Relaxed structures: Pm-3m NdCd(110) on R-3 MnTiO3(01-12)

4 cells of NdCd(110) on 3 of MnTiO3(01-12), with [1-10] along [01-1-1]; the film is strained by +2.9% and +0.3% in the plane and −1.2% along its normal. The learned potential PET-MAD placed the film on the substrate, for up to three pairs of terminations. DFT then relaxed up to 6 Å on each side of the interface, with the rest of the substrate held and the rest of the film rigid, and the same atoms of each slab alone.

The strained slab of Pm-3m NdCd(110) alone (20 Cd and 20 Nd atoms), relaxed in r2SCAN+rVV10:
40
Lattice="0 5.5626 0 -15.3389 0 0 0 0 25.6" pbc="T T F"
Nd -12.306 2.448 7.539
Nd -8.471 2.448 7.539
Nd -4.636 2.448 7.539
Nd -0.802 2.448 7.539
Cd -14.223 5.229 7.497
Cd -10.388 5.229 7.497
Cd -6.554 5.229 7.497
Cd -2.719 5.229 7.497
Cd -14.223 2.447 10.128
Cd -10.389 2.447 10.128
Cd -6.554 2.447 10.128
Cd -2.719 2.447 10.128
Nd -12.306 5.228 10.12
Nd -8.471 5.228 10.12
Nd -4.636 5.228 10.12
Nd -0.801 5.228 10.12
Nd -12.306 2.447 12.799
Nd -8.471 2.447 12.799
Nd -4.636 2.447 12.799
Nd -0.802 2.447 12.799
Cd -14.223 5.228 12.799
Cd -10.388 5.228 12.799
Cd -6.554 5.228 12.799
Cd -2.719 5.228 12.799
Nd -12.311 5.226 15.501
Nd -8.476 5.226 15.501
Nd -4.641 5.226 15.501
Nd -0.807 5.226 15.501
Cd -14.219 2.451 15.709
Cd -10.385 2.451 15.709
Cd -6.55 2.451 15.709
Cd -2.715 2.451 15.709
Cd -14.221 5.229 18.203
Cd -10.386 5.229 18.203
Cd -6.551 5.229 18.203
Cd -2.717 5.229 18.203
Nd -12.308 2.445 18.378
Nd -8.473 2.445 18.378
Nd -4.638 2.445 18.378
Nd -0.804 2.445 18.378
